Relaxed structures from a DFT study of Se on Si's site at the antiphase boundary on (110) in SiC (F-43m)

They can include metastable forms and reference structures, such as a clean host or a free molecule. Learned potentials proposed many of the starting structures, and made any amorphous part.

A guest at one site (C176SeSi175), relaxed in r2SCAN:
352
Lattice="6.1609 -8.7129 0 6.1609 8.7129 0 0 0 34.0665" pbc="T T T"
Si 4.616 -6.292 0.644
Si 7.706 -6.292 0.644
C 6.161 7.863 0.648
C 6.161 -5.207 0.661
Si 1.539 -1.941 0.657
Si 4.619 -1.944 0.659
Si 7.702 -1.944 0.659
Si 10.782 -1.941 0.657
C 3.079 -0.854 0.668
C 6.161 -0.857 0.671
C 9.243 -0.854 0.668
Si 4.622 2.409 0.664
Si 7.7 2.409 0.664
C 3.086 3.506 0.667
C 6.161 3.5 0.674
C 9.236 3.506 0.667
Si 6.161 -8.442 2.154
Si 3.073 -4.11 2.209
Si 6.161 -4.107 2.2
Si 9.249 -4.11 2.209
C 4.616 -3.029 2.194
C 7.705 -3.029 2.194
Si 3.083 0.237 2.21
Si 6.161 0.231 2.218
Si 9.239 0.237 2.21
C 1.546 1.335 2.176
C 4.621 1.321 2.2
C 7.7 1.321 2.2
C 10.776 1.335 2.176
Si 6.161 4.589 2.22
C 4.629 5.69 2.197
C 7.692 5.69 2.197
Si 4.61 -6.255 3.676
Si 7.712 -6.255 3.676
C 6.161 -5.197 3.747
Si 1.557 -1.96 3.741
Si 4.622 -1.955 3.738
Si 7.7 -1.955 3.738
Si 10.765 -1.96 3.741
Si 4.624 2.409 3.734
Si 7.697 2.409 3.734
C 6.161 7.865 3.674
C 3.078 -0.86 3.768
C 6.161 -0.866 3.771
C 9.244 -0.86 3.768
C 3.095 3.515 3.76
C 6.161 3.496 3.771
C 9.227 3.515 3.76
C 4.617 -3.049 5.249
C 7.705 -3.049 5.249
C 4.622 1.313 5.246
C 7.7 1.313 5.246
C 1.598 1.393 5.182
C 10.723 1.393 5.182
Se 6.161 -8.441 5.291
Si 3.073 -4.123 5.339
Si 6.161 -4.126 5.323
Si 9.248 -4.123 5.339
Si 3.102 0.222 5.324
Si 6.161 0.221 5.332
Si 9.22 0.222 5.324
Si 6.161 4.585 5.335
C 4.635 5.677 5.257
C 7.687 5.677 5.257
Si 4.619 -6.335 6.801
Si 7.702 -6.335 6.801
Si 1.585 -2.043 6.846
Si 4.61 -1.983 6.787
Si 7.711 -1.983 6.787
Si 10.737 -2.043 6.846
Si 4.624 2.372 6.788
Si 7.698 2.372 6.788
C 6.161 -5.246 6.897
C 3.068 -0.868 6.898
C 6.161 -0.892 6.911
C 9.254 -0.868 6.898
C 3.081 3.462 6.913
C 6.161 3.467 6.906
C 9.24 3.462 6.913
C 6.161 7.386 7.407
C 6.161 -4.569 8.394
C 3.078 -0.214 8.397
C 6.161 -0.211 8.399
C 9.243 -0.214 8.397
C 3.058 4.095 8.427
C 6.161 4.143 8.397
C 9.263 4.095 8.427
Si 4.612 -3.485 8.533
Si 7.709 -3.485 8.533
Si 1.521 0.853 8.534
Si 4.618 0.88 8.533
Si 7.704 0.88 8.533
Si 10.801 0.853 8.534
C 6.161 8.441 8.503
Si 4.589 5.204 8.552
Si 7.733 5.204 8.552
Si 6.161 -5.689 9.979
Si 3.077 -1.329 9.982
Si 6.161 -1.321 9.979
Si 9.245 -1.329 9.982
Si 3.066 3.008 9.992
Si 6.161 3.034 9.979
Si 9.255 3.008 9.992
Si 6.161 7.37 10.046
C 4.621 -2.404 10.053
C 7.7 -2.404 10.053
C 1.527 1.932 10.06
C 4.621 1.949 10.059
C 7.701 1.949 10.059
C 10.794 1.932 10.06
C 4.616 6.3 10.068
C 7.705 6.3 10.068
C 6.161 -4.585 11.529
C 3.08 -0.228 11.533
C 6.161 -0.228 11.533
C 9.242 -0.228 11.533
C 3.075 4.123 11.535
C 6.161 4.126 11.535
C 9.246 4.123 11.535
Si 4.621 -3.498 11.567
Si 7.701 -3.498 11.567
Si 1.533 0.848 11.58
Si 10.789 0.848 11.58
Si 4.62 0.858 11.57
Si 7.702 0.858 11.57
Si 4.616 5.21 11.575
Si 7.705 5.21 11.575
C 6.161 8.47 11.584
Si 6.161 -5.676 13.084
C 4.621 -2.407 13.101
C 7.701 -2.407 13.101
Si 3.079 -1.321 13.085
Si 6.161 -1.32 13.084
Si 9.242 -1.321 13.085
C 1.539 1.949 13.105
C 4.62 1.949 13.103
C 7.702 1.949 13.103
C 10.782 1.949 13.105
Si 3.078 3.035 13.087
Si 6.161 3.036 13.086
Si 9.244 3.035 13.087
C 4.618 6.3 13.11
C 7.704 6.3 13.11
Si 6.161 7.385 13.113
C 6.161 -4.581 14.628
Si 4.621 -3.492 14.635
Si 7.701 -3.492 14.635
C 3.08 -0.225 14.629
C 6.161 -0.225 14.628
C 9.242 -0.225 14.629
Si 1.539 0.863 14.639
Si 4.62 0.864 14.635
Si 7.702 0.864 14.635
Si 10.783 0.863 14.639
C 3.079 4.13 14.631
C 6.161 4.13 14.63
C 9.243 4.13 14.631
Si 4.619 5.217 14.64
Si 7.703 5.217 14.64
C 6.161 8.485 14.647
Si 6.161 -5.668 16.171
C 4.621 -2.4 16.171
C 7.701 -2.4 16.171
Si 3.08 -1.312 16.172
Si 6.161 -1.312 16.17
Si 9.242 -1.312 16.172
C 1.54 1.956 16.174
C 4.62 1.956 16.172
C 7.701 1.956 16.172
C 10.782 1.956 16.174
Si 3.079 3.044 16.173
Si 6.161 3.044 16.172
Si 9.242 3.044 16.173
C 4.62 6.311 16.176
C 7.701 6.311 16.176
Si 6.161 7.4 16.181
C 6.161 -4.574 17.715
Si 4.62 -3.485 17.707
Si 7.701 -3.485 17.707
C 3.08 -0.218 17.715
C 6.161 -0.218 17.714
C 9.241 -0.218 17.715
Si 1.54 0.871 17.709
Si 4.62 0.871 17.708
Si 7.701 0.871 17.708
Si 10.782 0.871 17.709
C 3.08 4.138 17.716
C 6.161 4.138 17.716
C 9.242 4.138 17.716
Si 4.62 5.227 17.71
Si 7.701 5.227 17.71
C 6.161 8.495 17.722
C 4.62 -2.393 19.241
C 7.701 -2.393 19.241
C 1.54 1.964 19.242
C 4.62 1.963 19.241
C 7.701 1.963 19.241
C 10.782 1.964 19.242
C 4.62 6.319 19.243
C 7.701 6.319 19.243
Si 6.161 -5.662 19.257
Si 3.08 -1.306 19.257
Si 6.161 -1.305 19.257
Si 9.241 -1.306 19.257
Si 3.08 3.051 19.258
Si 6.161 3.05 19.258
Si 9.241 3.051 19.258
Si 6.161 7.407 19.261
C 6.161 -4.564 20.809
Si 4.62 -3.478 20.772
Si 7.701 -3.478 20.772
C 3.08 -0.208 20.809
C 6.161 -0.208 20.809
C 9.241 -0.208 20.809
Si 1.54 0.878 20.773
Si 4.62 0.878 20.772
Si 7.701 0.878 20.772
Si 10.782 0.878 20.773
C 3.08 4.148 20.809
C 6.161 4.148 20.809
C 9.241 4.148 20.809
Si 4.62 5.234 20.773
Si 7.701 5.234 20.773
C 6.161 8.505 20.811
C 4.62 -2.383 22.285
C 7.701 -2.383 22.285
C 1.54 1.974 22.285
C 4.62 1.974 22.285
C 7.701 1.974 22.285
C 10.781 1.974 22.285
C 4.621 6.33 22.286
C 7.701 6.33 22.286
Si 6.161 -5.657 22.358
Si 3.08 -1.301 22.359
Si 6.161 -1.301 22.358
Si 9.241 -1.301 22.359
Si 3.08 3.055 22.359
Si 6.161 3.055 22.359
Si 9.241 3.055 22.359
Si 6.161 7.411 22.36
Si 4.62 -3.46 23.808
Si 7.701 -3.46 23.808
Si 1.54 0.896 23.808
Si 4.62 0.896 23.808
Si 7.701 0.896 23.808
Si 10.781 0.896 23.808
Si 4.62 5.252 23.808
Si 7.701 5.252 23.808
C 6.161 -4.553 23.938
C 3.08 -0.197 23.939
C 6.161 -0.197 23.939
C 9.241 -0.197 23.939
C 3.08 4.159 23.939
C 6.161 4.159 23.939
C 9.241 4.159 23.939
C 6.161 8.516 23.939
C 6.161 -5.237 25.424
C 3.08 -0.881 25.425
C 6.161 -0.881 25.425
C 9.241 -0.881 25.425
C 3.08 3.476 25.425
C 6.161 3.476 25.425
C 9.241 3.476 25.425
C 6.161 7.832 25.424
Si 4.62 -6.33 25.552
Si 7.701 -6.33 25.552
Si 1.54 -1.974 25.553
Si 4.62 -1.974 25.552
Si 7.701 -1.974 25.552
Si 10.781 -1.974 25.553
Si 4.62 2.382 25.553
Si 7.701 2.382 25.553
Si 6.161 -8.489 27
Si 3.08 -4.133 27.001
Si 6.161 -4.133 27
Si 9.241 -4.133 27.001
Si 3.08 0.223 27.001
Si 6.161 0.223 27.002
Si 9.241 0.223 27.001
Si 6.161 4.579 27.002
C 4.62 -3.052 27.078
C 7.701 -3.052 27.078
C 1.54 1.305 27.077
C 4.62 1.305 27.079
C 7.701 1.305 27.079
C 10.781 1.305 27.077
C 4.621 5.661 27.079
C 7.701 5.661 27.079
Si 4.62 -6.312 28.586
Si 7.701 -6.312 28.586
C 6.161 -5.226 28.553
Si 1.54 -1.956 28.587
Si 4.62 -1.956 28.588
Si 7.701 -1.956 28.588
Si 10.782 -1.956 28.587
C 3.08 -0.87 28.555
C 6.161 -0.87 28.555
C 9.241 -0.87 28.555
Si 4.62 2.4 28.589
Si 7.701 2.4 28.589
C 3.08 3.487 28.554
C 6.161 3.486 28.556
C 9.241 3.487 28.554
C 6.161 7.843 28.552
Si 6.161 -8.485 30.098
Si 3.08 -4.129 30.103
Si 6.161 -4.128 30.101
Si 9.242 -4.129 30.103
C 4.62 -3.041 30.122
C 7.701 -3.041 30.122
Si 3.08 0.227 30.103
Si 6.161 0.227 30.104
Si 9.241 0.227 30.103
C 1.54 1.315 30.119
C 4.62 1.314 30.124
C 7.701 1.314 30.124
C 10.781 1.315 30.119
Si 6.161 4.583 30.105
C 4.621 5.671 30.122
C 7.701 5.671 30.122
Si 4.62 -6.304 31.647
Si 7.702 -6.304 31.647
C 6.161 -5.216 31.645
C 3.08 -0.861 31.648
C 6.161 -0.861 31.65
C 9.242 -0.861 31.648
C 3.081 3.497 31.648
C 9.24 3.497 31.648
C 6.161 7.853 31.641
Si 1.539 -1.95 31.652
Si 4.62 -1.95 31.653
Si 7.701 -1.95 31.653
Si 10.782 -1.95 31.652
Si 4.621 2.406 31.654
Si 7.7 2.406 31.654
C 6.161 3.495 31.651
Si 6.161 -8.475 33.173
Si 3.078 -4.122 33.188
Si 6.161 -4.12 33.184
Si 9.244 -4.122 33.188
C 4.619 -3.034 33.191
C 7.702 -3.034 33.191
Si 3.08 0.234 33.189
Si 6.161 0.231 33.192
Si 9.241 0.234 33.189
C 1.541 1.324 33.183
C 4.621 1.321 33.194
C 7.701 1.321 33.194
C 10.78 1.324 33.183
Si 6.161 4.588 33.193
C 4.622 5.679 33.192
C 7.699 5.679 33.192

A guest at one site (C176SeSi175), relaxed in r2SCAN:
352
Lattice="6.1609 -8.7129 0 6.1609 8.7129 0 0 0 34.0665" pbc="T T T"
Si 4.62 -6.325 0.666
Si 7.701 -6.323 0.677
C 6.16 -5.236 0.661
Si 1.54 -1.963 0.667
Si 4.614 -1.957 0.66
Si 7.701 -1.968 0.656
Si 10.789 -1.957 0.66
C 3.078 -0.872 0.673
C 6.163 -0.88 0.668
C 9.24 -0.88 0.668
Si 4.621 2.388 0.666
Si 7.701 2.387 0.667
C 3.082 3.477 0.661
C 6.161 3.478 0.675
C 9.241 3.478 0.675
C 6.164 7.84 0.673
Si 6.165 -8.494 2.227
Si 3.078 -4.143 2.217
Si 6.138 -4.122 2.165
Si 9.264 -4.122 2.165
C 7.701 -3.063 2.194
C 4.61 -3.041 2.192
Si 3.076 0.219 2.227
Si 6.163 0.204 2.213
Si 9.24 0.204 2.213
C 1.54 1.288 2.188
C 4.626 1.292 2.196
C 7.701 1.296 2.203
C 10.777 1.292 2.196
Si 6.163 4.57 2.217
C 4.631 5.672 2.192
C 7.701 5.658 2.203
Si 4.575 -6.347 3.717
C 6.013 -5.156 3.726
Si 1.54 -1.969 3.74
Si 4.622 -1.97 3.733
Si 7.701 -1.968 3.731
Si 10.78 -1.97 3.733
Si 4.667 2.366 3.717
Si 7.701 2.384 3.739
C 3.229 3.557 3.726
C 3.084 -0.888 3.771
C 6.161 -0.885 3.769
C 9.241 -0.885 3.769
C 6.174 3.476 3.776
C 9.228 3.476 3.776
C 6.157 7.824 3.771
Se 7.701 -6.084 4.093
C 7.701 -3.057 5.243
C 4.617 1.289 5.248
C 10.786 1.289 5.248
Si 6.128 -8.561 5.341
Si 3.078 -4.143 5.331
Si 6.158 -4.131 5.347
Si 9.244 -4.131 5.347
C 4.614 -3.053 5.257
Si 3.113 0.152 5.341
Si 6.165 0.205 5.326
Si 9.238 0.205 5.326
C 7.701 1.29 5.252
Si 6.163 4.57 5.331
C 4.627 5.66 5.257
C 7.701 5.652 5.255
C 1.54 1.135 5.4
Si 4.615 -6.347 6.781
Si 7.701 -6.322 6.796
Si 1.54 -1.99 6.786
Si 4.63 -1.996 6.792
Si 7.701 -1.984 6.776
Si 10.773 -1.996 6.792
Si 4.627 2.366 6.781
Si 7.701 2.371 6.778
C 6.15 -5.253 6.916
C 3.092 -0.913 6.937
C 6.161 -0.892 6.91
C 9.241 -0.892 6.91
C 3.091 3.46 6.916
C 6.162 3.465 6.908
C 9.241 3.465 6.908
C 6.15 7.799 6.937
C 6.161 -4.568 8.406
C 3.083 -0.206 8.403
C 6.162 -0.207 8.397
C 9.24 -0.207 8.397
C 3.08 4.145 8.406
C 6.16 4.149 8.397
C 9.242 4.149 8.397
C 6.159 8.506 8.403
Si 4.624 -3.476 8.534
Si 7.701 -3.471 8.528
Si 1.54 0.89 8.539
Si 4.622 0.886 8.529
Si 7.701 0.889 8.527
Si 10.78 0.886 8.529
Si 4.617 5.237 8.534
Si 7.701 5.241 8.529
Si 6.162 -5.666 9.984
Si 3.08 -1.305 9.982
Si 6.161 -1.306 9.978
Si 9.241 -1.306 9.978
Si 3.08 3.047 9.984
Si 6.161 3.05 9.978
Si 9.242 3.05 9.978
Si 6.161 7.408 9.982
C 4.621 -2.387 10.053
C 7.701 -2.389 10.052
C 1.54 1.966 10.065
C 4.621 1.967 10.053
C 7.701 1.969 10.052
C 10.781 1.967 10.053
C 4.621 6.325 10.053
C 7.701 6.326 10.053
C 6.161 -4.566 11.532
C 3.081 -0.21 11.534
C 6.161 -0.21 11.53
C 9.241 -0.21 11.53
C 3.08 4.147 11.532
C 6.161 4.147 11.53
C 9.242 4.147 11.53
C 6.161 8.503 11.534
Si 4.621 -3.479 11.567
Si 7.701 -3.48 11.567
Si 1.54 0.875 11.574
Si 4.621 0.877 11.567
Si 7.701 0.878 11.566
Si 10.781 0.877 11.567
Si 4.62 5.234 11.567
Si 7.701 5.234 11.566
Si 6.161 -5.658 13.085
C 4.621 -2.39 13.1
C 7.701 -2.389 13.099
Si 3.081 -1.302 13.085
Si 6.161 -1.302 13.083
Si 9.241 -1.302 13.083
C 1.54 1.967 13.103
C 4.621 1.967 13.099
C 7.701 1.967 13.098
C 10.782 1.967 13.099
Si 3.08 3.055 13.085
Si 6.161 3.055 13.082
Si 9.241 3.055 13.082
C 4.62 6.323 13.1
C 7.701 6.323 13.099
Si 6.161 7.411 13.085
C 6.161 -4.566 14.627
Si 4.621 -3.477 14.634
Si 7.701 -3.477 14.633
C 3.081 -0.21 14.627
C 6.161 -0.209 14.625
C 9.241 -0.209 14.625
Si 1.54 0.88 14.636
Si 4.621 0.88 14.633
Si 7.701 0.88 14.633
Si 10.782 0.88 14.633
C 3.08 4.147 14.627
C 6.161 4.147 14.626
C 9.241 4.147 14.626
Si 4.621 5.236 14.634
Si 7.701 5.236 14.633
C 6.161 8.503 14.627
Si 6.161 -5.656 16.17
C 4.621 -2.388 16.17
C 7.701 -2.387 16.169
Si 3.081 -1.299 16.171
Si 6.161 -1.299 16.17
Si 9.241 -1.299 16.17
C 1.54 1.969 16.171
C 4.621 1.969 16.169
C 7.701 1.969 16.169
C 10.782 1.969 16.169
Si 3.08 3.057 16.17
Si 6.161 3.057 16.17
Si 9.241 3.057 16.17
C 4.621 6.325 16.17
C 7.701 6.325 16.17
Si 6.161 7.414 16.171
C 6.161 -4.564 17.713
Si 4.621 -3.475 17.706
Si 7.701 -3.475 17.706
C 3.081 -0.208 17.713
C 6.161 -0.208 17.713
C 9.241 -0.208 17.713
Si 1.54 0.881 17.707
Si 4.621 0.881 17.706
Si 7.701 0.881 17.706
Si 10.782 0.881 17.706
C 3.08 4.148 17.713
C 6.161 4.148 17.713
C 9.241 4.148 17.713
Si 4.621 5.238 17.706
Si 7.701 5.238 17.706
C 6.161 8.505 17.713
C 4.621 -2.386 19.24
C 7.701 -2.386 19.239
C 1.54 1.97 19.24
C 4.621 1.97 19.239
C 7.701 1.97 19.239
C 10.782 1.97 19.239
C 4.621 6.327 19.24
C 7.701 6.327 19.24
Si 6.161 -5.655 19.257
Si 3.081 -1.299 19.257
Si 6.161 -1.298 19.256
Si 9.241 -1.298 19.256
Si 3.08 3.058 19.257
Si 6.161 3.058 19.256
Si 9.241 3.058 19.256
Si 6.161 7.414 19.257
C 6.161 -4.561 20.808
Si 4.621 -3.474 20.772
Si 7.701 -3.474 20.772
C 3.081 -0.205 20.808
C 6.161 -0.205 20.808
C 9.241 -0.205 20.808
Si 1.54 0.882 20.773
Si 4.621 0.882 20.772
Si 7.701 0.882 20.772
Si 10.782 0.882 20.772
C 3.081 4.152 20.808
C 6.161 4.152 20.808
C 9.241 4.152 20.808
Si 4.621 5.238 20.772
Si 7.701 5.238 20.773
C 6.161 8.508 20.808
C 4.621 -2.382 22.285
C 7.701 -2.382 22.284
C 1.54 1.974 22.285
C 4.621 1.974 22.285
C 7.701 1.974 22.285
C 10.782 1.974 22.285
C 4.621 6.331 22.285
C 7.701 6.331 22.285
Si 6.161 -5.657 22.359
Si 3.081 -1.3 22.36
Si 6.161 -1.3 22.359
Si 9.241 -1.3 22.359
Si 3.081 3.056 22.359
Si 6.161 3.056 22.36
Si 9.242 3.056 22.36
Si 6.161 7.412 22.36
Si 4.621 -3.463 23.809
Si 7.701 -3.463 23.809
Si 1.54 0.894 23.809
Si 4.621 0.894 23.809
Si 7.701 0.894 23.809
Si 10.782 0.894 23.809
Si 4.621 5.25 23.809
Si 7.701 5.25 23.809
C 6.161 -4.556 23.938
C 3.081 -0.2 23.939
C 6.161 -0.2 23.939
C 9.241 -0.2 23.939
C 3.081 4.157 23.938
C 6.161 4.157 23.939
C 9.242 4.157 23.939
C 6.161 8.513 23.939
C 6.161 -5.243 25.424
C 3.081 -0.887 25.425
C 6.161 -0.886 25.424
C 9.242 -0.886 25.424
C 3.081 3.47 25.424
C 6.161 3.47 25.425
C 9.241 3.47 25.425
C 6.161 7.826 25.425
Si 4.621 -6.336 25.555
Si 7.701 -6.336 25.554
Si 1.54 -1.98 25.555
Si 4.621 -1.98 25.555
Si 7.701 -1.98 25.554
Si 10.782 -1.98 25.555
Si 4.621 2.376 25.555
Si 7.701 2.376 25.555
Si 6.161 -8.499 27.004
Si 3.081 -4.142 27.005
Si 6.161 -4.142 27.003
Si 9.242 -4.142 27.003
Si 3.08 0.214 27.004
Si 6.161 0.214 27.004
Si 9.242 0.214 27.004
Si 6.161 4.571 27.005
C 4.621 -3.061 27.079
C 7.701 -3.061 27.078
C 1.54 1.296 27.078
C 4.621 1.296 27.079
C 7.701 1.296 27.079
C 10.782 1.296 27.079
C 4.621 5.652 27.079
C 7.701 5.652 27.079
Si 4.621 -6.325 28.591
Si 7.701 -6.325 28.591
C 6.161 -5.238 28.554
Si 1.54 -1.968 28.592
Si 4.62 -1.968 28.591
Si 7.701 -1.968 28.59
Si 10.782 -1.968 28.591
C 3.08 -0.882 28.556
C 6.161 -0.882 28.555
C 9.242 -0.882 28.555
Si 4.621 2.388 28.591
Si 7.701 2.388 28.592
C 3.081 3.475 28.554
C 6.161 3.475 28.556
C 9.241 3.475 28.556
C 6.161 7.831 28.556
Si 6.161 -8.501 30.108
Si 3.08 -4.144 30.108
Si 6.16 -4.144 30.104
Si 9.242 -4.144 30.104
C 4.62 -3.056 30.124
C 7.701 -3.057 30.122
Si 3.08 0.212 30.108
Si 6.161 0.212 30.107
Si 9.242 0.212 30.107
C 1.54 1.3 30.123
C 4.621 1.3 30.124
C 7.701 1.3 30.125
C 10.782 1.3 30.124
Si 6.161 4.569 30.108
C 4.621 5.657 30.124
C 7.701 5.656 30.126
C 6.16 -5.235 31.646
C 3.082 3.478 31.646
Si 4.621 -6.325 31.657
Si 7.701 -6.324 31.657
Si 1.54 -1.967 31.66
Si 4.62 -1.967 31.657
Si 7.701 -1.967 31.655
Si 10.783 -1.967 31.657
C 3.08 -0.877 31.653
C 6.161 -0.879 31.65
C 9.242 -0.879 31.65
Si 4.621 2.388 31.657
Si 7.701 2.389 31.659
C 6.161 3.478 31.652
C 9.241 3.478 31.652
C 6.162 7.835 31.653
Si 6.165 -8.497 33.196
Si 3.08 -4.144 33.196
Si 6.162 -4.145 33.185
Si 9.241 -4.145 33.185
C 4.621 -3.055 33.194
C 7.701 -3.057 33.189
Si 3.076 0.216 33.196
Si 6.161 0.212 33.193
Si 9.241 0.212 33.193
C 1.54 1.306 33.194
C 4.621 1.301 33.195
C 7.701 1.301 33.196
C 10.782 1.301 33.195
Si 6.162 4.569 33.196
C 4.621 5.658 33.194
C 7.701 5.658 33.198
